Relaxed surfaces of PdAl (Pm-3m)

Miller indices refer to the conventional cell with roughly a = 3.0 Å. A slab's termination, or an adsorbate's site, needn't be the most stable one. Unless it was free, the lattice is the bulk crystal's, which may come from another functional.

A (110) slab (4 Al and 4 Pd atoms), relaxed in r2SCAN:
8
Lattice="3.0516 0 0 0 4.3155 0 0 0 20.7533" pbc="T T F"
Al 1.526 2.158 7.125
Pd 0 0 7.232
Al 1.526 0 9.241
Pd 0 2.158 9.375
Pd 0 0 11.378
Al 1.526 2.158 11.512
Pd 0 2.158 13.522
Al 1.526 0 13.628

A (110) slab with CO added as an adsorbate (8 Al, 1 C, 1 O and 8 Pd atoms), relaxed in r2SCAN with the first 8 atoms held:
18
Lattice="3.0516 4.3155 0 -3.0516 4.3155 0 0 0 20.7533" pbc="T T F"
Al -1.526 2.158 5.875
Al 1.526 2.158 5.875
Pd 0 0 5.982
Pd 0 4.316 5.982
Al -1.526 4.316 7.991
Al 1.526 4.316 7.991
Pd 0 2.158 8.125
Pd 0 6.473 8.125
Pd 0 4.335 10.038
Pd -0.001 8.586 10.236
Al -1.456 2.109 10.293
Al 1.456 2.108 10.294
Pd 0.002 6.361 12.225
Al -1.412 4.122 12.315
Al 1.408 4.113 12.314
Pd -0.01 1.806 12.676
C -0.019 1.575 14.604
O -0.023 1.537 15.743

A (110) slab with CO added as an adsorbate (8 Al, 1 C, 1 O and 8 Pd atoms), relaxed in r2SCAN with the first 8 atoms held:
18
Lattice="3.0516 4.3155 0 -3.0516 4.3155 0 0 0 20.7533" pbc="T T F"
Al -1.526 2.158 5.875
Al 1.526 2.158 5.875
Pd 0 0 5.982
Pd 0 4.316 5.982
Al -1.526 4.316 7.991
Al 1.526 4.316 7.991
Pd 0 2.158 8.125
Pd 0 6.473 8.125
Al 1.526 2.175 10.225
Pd -3.035 4.316 10.15
Pd -0.016 4.316 10.15
Al 1.526 6.457 10.223
Pd -0.001 2.157 12.215
Pd 0.001 6.473 12.215
Al -1.526 4.311 12.404
Al 1.526 4.315 12.364
C -1.526 4.375 14.413
O -1.526 4.421 15.55

A (110) slab (8 Al and 8 Pd atoms), relaxed in r2SCAN with the first 8 atoms held:
16
Lattice="3.0516 4.3155 0 -3.0516 4.3155 0 0 0 20.7533" pbc="T T F"
Al -1.526 2.158 5.875
Al 1.526 2.158 5.875
Pd 0 0 5.982
Pd 0 4.316 5.982
Al -1.526 4.316 7.991
Al 1.526 4.316 7.991
Pd 0 2.158 8.125
Pd 0 6.473 8.125
Pd 0 4.298 10.125
Pd 0 8.614 10.125
Al -1.527 6.456 10.265
Al 1.528 6.456 10.266
Pd 0.001 2.126 12.278
Pd 0.001 6.441 12.274
Al -1.525 4.284 12.373
Al 1.526 4.284 12.373
